Relaxed structures: I4/mmm Gd2BiO2(001) on F-43m AlSb(100)

5 cells of Gd2BiO2(001) on 4 of AlSb(100), with [120] along [01-1]; the film is strained by +0.4% and +0.4% in the plane and −0.2% along its normal. The learned potential PET-MAD placed the film on the substrate, for up to three pairs of terminations. DFT then relaxed up to 6 Å on each side of the interface, with the rest of the substrate held and the rest of the film rigid, and the same atoms of each slab alone.

The interface (32 Al, 10 Bi, 20 Gd, 20 O and 32 Sb atoms), relaxed in r2SCAN+rVV10:
114
Lattice="0 8.7189 0 -8.7189 0 0 0 0 50.4" pbc="T T F"
Sb -6.259 0.012 7.541
Sb -2.444 0.012 7.536
Sb -6.804 4.372 7.536
Sb -1.899 4.371 7.541
Al -8.712 0.039 8.274
Al -4.352 4.399 8.274
Al -6.523 2.194 9.121
Al -2.176 2.189 9.122
Al -6.535 6.549 9.122
Al -2.163 6.553 9.121
Sb -8.709 2.143 10.713
Sb -4.35 2.217 10.719
Sb -4.349 6.503 10.713
Sb -8.709 6.577 10.719
Al -4.359 0 12.252
Al 0 0 12.252
Al -4.359 4.359 12.252
Al 0 4.359 12.252
Sb -6.539 0 13.793
Sb -2.18 0 13.793
Sb -6.539 4.359 13.793
Sb -2.18 4.359 13.793
Al -6.539 2.18 15.334
Al -2.18 2.18 15.334
Al -6.539 6.539 15.334
Al -2.18 6.539 15.334
Sb -4.359 2.18 16.876
Sb 0 2.18 16.876
Sb -4.359 6.539 16.876
Sb 0 6.539 16.876
Al -4.359 0 18.417
Al 0 0 18.417
Al -4.359 4.359 18.417
Al 0 4.359 18.417
Sb -6.539 0 19.958
Sb -2.18 0 19.958
Sb -6.539 4.359 19.958
Sb -2.18 4.359 19.958
Al -6.539 2.18 21.5
Al -2.18 2.18 21.5
Al -6.539 6.539 21.5
Al -2.18 6.539 21.5
Sb -4.359 2.18 23.041
Sb 0 2.18 23.041
Sb -4.359 6.539 23.041
Sb 0 6.539 23.041
Al -4.359 0 24.582
Al 0 0 24.582
Al -4.359 4.359 24.582
Al 0 4.359 24.582
Sb -6.526 0.068 26.083
Sb -6.55 4.303 26.14
Sb -2.176 4.279 26.059
Sb -2.192 0.014 26.152
Al -1.969 6.416 27.576
Al -6.378 6.602 27.55
Al -6.632 2.124 27.804
Al -2.261 2.226 27.763
Sb -4.221 6.053 29.088
Sb -8.569 7.014 29.086
Al -2.901 8.427 29.209
Sb -0.133 2.45 29.334
Sb -4.445 1.967 29.363
Al -7.098 4.637 29.362
Gd -3.248 4.114 31.75
Gd -1.392 0.605 31.82
Gd -6.691 2.423 31.827
Gd -4.903 7.616 31.823
Gd -8.399 5.824 31.951
O -5.8 0.652 32.83
O -2.327 2.365 32.789
O -1.492 4.958 32.83
O -4.055 5.86 32.849
O -8.398 1.498 32.903
O -4.923 3.273 32.875
O -6.639 6.748 32.893
O -0.559 7.599 32.917
O -3.174 8.466 32.864
O -7.543 4.087 32.988
Gd -4.049 1.507 34.028
Gd -0.617 3.217 34.067
Gd -5.772 4.997 34.096
Gd -2.324 6.716 34.062
Gd -7.517 8.494 34.081
Bi -1.439 0.626 36.199
Bi -6.67 2.369 36.199
Bi -3.183 4.113 36.199
Bi -8.414 5.857 36.199
Bi -4.926 7.601 36.199
Gd -4.062 1.495 38.398
Gd -0.574 3.239 38.398
Gd -5.806 4.983 38.398
Gd -2.318 6.726 38.398
Gd -7.549 8.47 38.398
O -5.802 0.622 39.472
O -8.419 1.493 39.472
O -2.314 2.366 39.472
O -4.931 3.237 39.472
O -7.546 4.109 39.472
O -1.444 4.981 39.472
O -4.058 5.853 39.472
O -6.675 6.725 39.472
O -0.57 7.597 39.472
O -3.187 8.468 39.472
Gd -1.446 0.619 40.568
Gd -6.677 2.363 40.568
Gd -3.189 4.107 40.568
Gd -8.421 5.851 40.568
Gd -4.933 7.594 40.568
Bi -4.056 1.504 43.026
Bi -0.568 3.248 43.026
Bi -5.8 4.992 43.026
Bi -2.312 6.736 43.026
Bi -7.543 8.479 43.026

The strained slab of I4/mmm Gd2BiO2(001) alone (10 Bi, 20 Gd and 20 O atoms), relaxed in r2SCAN+rVV10:
50
Lattice="0 8.7189 0 -8.7189 0 0 0 0 25.6" pbc="T T F"
Gd -1.428 0.61 7.173
Gd -6.659 2.354 7.173
Gd -3.172 4.097 7.173
Gd -8.403 5.841 7.173
Gd -4.916 7.585 7.173
O -5.787 0.61 8.179
O -8.403 1.482 8.179
O -2.3 2.354 8.179
O -4.916 3.226 8.179
O -7.531 4.098 8.179
O -1.428 4.969 8.179
O -4.044 5.841 8.179
O -6.66 6.713 8.179
O -0.556 7.585 8.179
O -3.172 8.457 8.179
Gd -4.044 1.482 9.41
Gd -0.556 3.226 9.41
Gd -5.788 4.969 9.41
Gd -2.3 6.713 9.41
Gd -7.531 8.457 9.41
Bi -1.429 0.61 11.489
Bi -6.661 2.354 11.489
Bi -3.173 4.098 11.489
Bi -8.404 5.842 11.489
Bi -4.917 7.585 11.489
Gd -4.053 1.48 13.688
Gd -0.565 3.224 13.688
Gd -5.796 4.967 13.688
Gd -2.309 6.711 13.688
Gd -7.54 8.455 13.688
O -5.792 0.606 14.762
O -8.409 1.478 14.762
O -2.305 2.35 14.762
O -4.922 3.222 14.762
O -7.536 4.094 14.762
O -1.434 4.965 14.762
O -4.048 5.838 14.762
O -6.665 6.709 14.762
O -0.561 7.582 14.762
O -3.178 8.453 14.762
Gd -1.436 0.604 15.858
Gd -6.667 2.348 15.858
Gd -3.18 4.091 15.858
Gd -8.411 5.835 15.858
Gd -4.924 7.579 15.858
Bi -4.046 1.489 18.316
Bi -0.559 3.233 18.316
Bi -5.79 4.976 18.316
Bi -2.302 6.72 18.316
Bi -7.534 8.464 18.316

The interface (32 Al, 10 Bi, 20 Gd, 20 O and 32 Sb atoms), relaxed in r2SCAN+rVV10:
114
Lattice="0 8.7189 0 -8.7189 0 0 0 0 51.2" pbc="T T F"
Sb -2.275 0.003 6.655
Sb -6.635 4.363 6.655
Al -2.163 1.557 8.663
Al -6.527 2.814 8.669
Al -6.522 5.917 8.663
Al -2.167 7.173 8.669
Sb -8.706 2.181 10.065
Sb -4.342 2.196 10.058
Sb -4.346 6.54 10.065
Sb -8.702 6.556 10.058
Al -8.699 0.006 11.621
Al -4.381 0.01 11.609
Al -4.339 4.366 11.621
Al -0.022 4.369 11.609
Sb -6.539 0 13.149
Sb -2.18 0 13.149
Sb -6.539 4.359 13.149
Sb -2.18 4.359 13.149
Al -6.539 2.18 14.691
Al -2.18 2.18 14.691
Al -6.539 6.539 14.691
Al -2.18 6.539 14.691
Sb -4.359 2.18 16.232
Sb 0 2.18 16.232
Sb -4.359 6.539 16.232
Sb 0 6.539 16.232
Al -4.359 0 17.773
Al 0 0 17.773
Al -4.359 4.359 17.773
Al 0 4.359 17.773
Sb -6.539 0 19.314
Sb -2.18 0 19.314
Sb -6.539 4.359 19.314
Sb -2.18 4.359 19.314
Al -6.539 2.18 20.856
Al -2.18 2.18 20.856
Al -6.539 6.539 20.856
Al -2.18 6.539 20.856
Sb -4.359 2.18 22.397
Sb 0 2.18 22.397
Sb -4.359 6.539 22.397
Sb 0 6.539 22.397
Al -4.359 0 23.938
Al 0 0 23.938
Al -4.359 4.359 23.938
Al 0 4.359 23.938
Sb -6.539 0 25.48
Sb -2.18 0 25.48
Sb -6.539 4.359 25.48
Sb -2.18 4.359 25.48
Al -6.457 6.548 26.978
Al -2.201 6.528 26.977
Al -6.49 2.198 27.061
Al -2.192 2.172 27.064
Sb -8.685 6.83 28.368
Sb -8.69 2.145 28.621
Sb -4.324 6.308 28.592
Sb -4.34 2.261 28.75
Al -0.395 4.572 29.557
Al -4.898 8.578 29.771
Al -0.464 0.015 30.31
Al -4.524 4.381 30.633
Sb -1.858 5.353 31.469
Sb -6.72 7.87 31.456
Gd -7.792 4.942 33.463
Gd -4.294 6.596 33.481
Gd -0.733 8.328 33.478
Gd -6.027 1.343 33.567
Gd -2.527 3.196 33.563
O -1.622 1.385 34.46
O -4.272 2.252 34.538
O -6.931 3.157 34.459
O -6.026 5.746 34.543
O -2.527 7.497 34.493
O -7.754 0.52 34.615
O -0.777 4.027 34.594
O -3.433 4.886 34.62
O -8.616 6.615 34.591
O -5.109 8.351 34.599
Gd -3.357 0.514 35.723
Gd -8.635 2.275 35.743
Gd -5.187 3.997 35.734
Gd -1.668 5.776 35.76
Gd -6.868 7.481 35.777
Bi -6.014 1.393 37.875
Bi -2.526 3.137 37.875
Bi -7.758 4.881 37.875
Bi -4.27 6.625 37.875
Bi -0.783 8.368 37.875
Gd -3.406 0.519 40.075
Gd -8.637 2.263 40.075
Gd -5.15 4.006 40.075
Gd -1.662 5.75 40.075
Gd -6.893 7.494 40.075
O -7.763 0.517 41.149
O -1.658 1.389 41.148
O -4.275 2.261 41.149
O -6.889 3.133 41.148
O -0.788 4.005 41.149
O -3.402 4.877 41.148
O -6.019 5.748 41.149
O -8.633 6.621 41.148
O -2.531 7.492 41.149
O -5.146 8.364 41.148
Gd -6.021 1.386 42.244
Gd -2.533 3.13 42.244
Gd -7.764 4.874 42.244
Gd -4.277 6.618 42.244
Gd -0.789 8.362 42.244
Bi -3.4 0.528 44.702
Bi -8.631 2.272 44.702
Bi -5.143 4.015 44.702
Bi -1.656 5.759 44.702
Bi -6.887 7.503 44.702

The interface (32 Al, 10 Bi, 20 Gd, 20 O and 32 Sb atoms), relaxed in r2SCAN+rVV10:
114
Lattice="0 8.7189 0 -8.7189 0 0 0 0 50.4" pbc="T T F"
Sb -2.275 0.003 6.749
Sb -6.635 4.363 6.749
Al -2.163 1.557 8.758
Al -6.527 2.814 8.764
Al -6.522 5.917 8.758
Al -2.167 7.173 8.764
Sb -8.706 2.181 10.159
Sb -4.342 2.196 10.153
Sb -4.346 6.54 10.159
Sb -8.702 6.556 10.153
Al -8.699 0.006 11.715
Al -4.381 0.01 11.704
Al -4.339 4.366 11.715
Al -0.022 4.369 11.704
Sb -6.539 0 13.244
Sb -2.18 0 13.244
Sb -6.539 4.359 13.244
Sb -2.18 4.359 13.244
Al -6.539 2.18 14.785
Al -2.18 2.18 14.785
Al -6.539 6.539 14.785
Al -2.18 6.539 14.785
Sb -4.359 2.18 16.326
Sb 0 2.18 16.326
Sb -4.359 6.539 16.326
Sb 0 6.539 16.326
Al -4.359 0 17.867
Al 0 0 17.867
Al -4.359 4.359 17.867
Al 0 4.359 17.867
Sb -6.539 0 19.409
Sb -2.18 0 19.409
Sb -6.539 4.359 19.409
Sb -2.18 4.359 19.409
Al -6.539 2.18 20.95
Al -2.18 2.18 20.95
Al -6.539 6.539 20.95
Al -2.18 6.539 20.95
Sb -4.359 2.18 22.491
Sb 0 2.18 22.491
Sb -4.359 6.539 22.491
Sb 0 6.539 22.491
Al -4.359 0 24.033
Al 0 0 24.033
Al -4.359 4.359 24.033
Al 0 4.359 24.033
Sb -6.539 0 25.574
Sb -2.18 0 25.574
Sb -6.539 4.359 25.574
Sb -2.18 4.359 25.574
Al -6.516 2.154 27.057
Al -2.094 2.183 27.106
Al -6.604 6.559 27.113
Al -2.172 6.555 27.163
Sb -8.617 2.143 28.641
Sb -4.332 2.155 28.56
Sb -4.43 6.542 28.662
Sb -8.711 6.665 28.772
Al -4.502 4.312 30.131
Al -8.492 4.372 30.128
Al -4.569 0.029 30.152
Al -8.409 0.101 30.444
Sb -2.137 3.756 31.146
Sb -6.315 1.123 31.913
Bi -6.472 4.227 32.089
Bi -1.032 1.176 32.667
Bi -3.606 8.139 32.712
Bi -7.748 7.125 32.837
Bi -2.305 5.371 33.377
Gd -6.665 0.742 35.127
Gd -3.1 2.583 35.154
Gd -8.394 4.377 35.164
Gd -4.898 6.065 35.187
Gd -1.349 7.789 35.299
O -4.889 1.686 36.13
O -7.511 2.562 36.135
O -6.632 5.169 36.245
O -2.259 0.855 36.281
O -1.392 3.445 36.263
O -4.037 4.285 36.261
O -3.163 6.923 36.317
O -5.754 7.8 36.276
O -0.505 6.037 36.378
O -8.343 8.674 36.356
Gd -0.499 1.727 37.426
Gd -5.776 3.395 37.363
Gd -4.021 8.7 37.409
Gd -2.298 5.165 37.451
Gd -7.465 6.912 37.477
Bi -6.625 0.82 39.547
Bi -3.138 2.564 39.547
Bi -8.369 4.308 39.547
Bi -4.882 6.052 39.547
Bi -1.394 7.795 39.547
Gd -0.521 1.691 41.589
Gd -5.753 3.434 41.589
Gd -2.265 5.178 41.589
Gd -7.496 6.922 41.589
Gd -4.009 8.666 41.589
O -2.261 0.82 42.809
O -4.878 1.691 42.81
O -7.492 2.564 42.809
O -1.39 3.435 42.81
O -4.004 4.308 42.809
O -6.621 5.179 42.81
O -0.517 6.051 42.809
O -3.134 6.922 42.81
O -5.748 7.795 42.809
O -8.365 8.666 42.81
Gd -6.621 0.82 43.749
Gd -3.134 2.564 43.749
Gd -8.365 4.308 43.749
Gd -4.877 6.051 43.749
Gd -1.39 7.795 43.749

The strained slab of I4/mmm Gd2BiO2(001) alone (10 Bi, 20 Gd and 20 O atoms), relaxed in r2SCAN+rVV10:
50
Lattice="0 8.7189 0 -8.7189 0 0 0 0 25.6" pbc="T T F"
Bi -6.516 3.697 7.146
Bi -2.021 5.657 7.197
Bi -7.772 6.559 7.211
Bi -3.592 8.267 7.323
Bi -0.284 1.857 7.39
Gd -3.005 2.538 9.632
Gd -6.645 0.846 9.658
Gd -4.845 6.087 9.663
Gd -8.345 4.325 9.808
Gd -1.344 7.805 9.773
O -4.825 1.707 10.699
O -3.946 4.306 10.71
O -5.731 7.811 10.775
O -2.218 0.849 10.858
O -7.439 2.558 10.881
O -1.382 3.43 10.878
O -6.56 5.2 10.861
O -0.495 6.071 10.926
O -3.124 6.93 10.866
O -8.3 8.688 10.866
Gd -5.657 3.435 11.891
Gd -4.002 8.7 11.9
Gd -0.472 1.699 11.986
Gd -2.269 5.181 11.96
Gd -7.431 6.941 11.971
Bi -6.589 0.836 14.151
Bi -3.101 2.579 14.151
Bi -8.332 4.323 14.151
Bi -4.845 6.067 14.151
Bi -1.357 7.811 14.151
Gd -0.484 1.706 16.193
Gd -5.716 3.45 16.193
Gd -2.228 5.194 16.193
Gd -7.46 6.938 16.193
Gd -3.972 8.681 16.193
O -2.224 0.835 17.413
O -4.841 1.706 17.413
O -7.455 2.579 17.413
O -1.353 3.45 17.413
O -3.968 4.323 17.413
O -6.585 5.194 17.413
O -0.48 6.067 17.413
O -3.097 6.938 17.413
O -5.711 7.81 17.413
O -8.329 8.682 17.413
Gd -6.584 0.835 18.353
Gd -3.097 2.579 18.353
Gd -8.328 4.323 18.353
Gd -4.841 6.067 18.353
Gd -1.353 7.81 18.353
